Relaxed crystal structures

InAsO4 (I41/a), relaxed in r2SCAN+rVV10:
{"group": "I4_1/a", "origin": 2, "cell": {"a": 4.826, "c": 11.096}, "sites": [["As", "4a", 0, 0.25, 0.125], ["In", "4b", 0, 0.25, 0.625], ["O", "16f", 0.1626, 0.9942, 0.2036]]}

CdTaAsO6 (P312), relaxed in r2SCAN+rVV10:
{"group": "P312", "cell": {"a": 5.085, "c": 4.758}, "sites": [["Cd", "1a", 0, 0, 0], ["As", "1d", "1/3", "2/3", 0.5], ["Ta", "1f", "2/3", "1/3", 0.5], ["O", "6l", 0.3613, 0.9787, 0.2827]]}
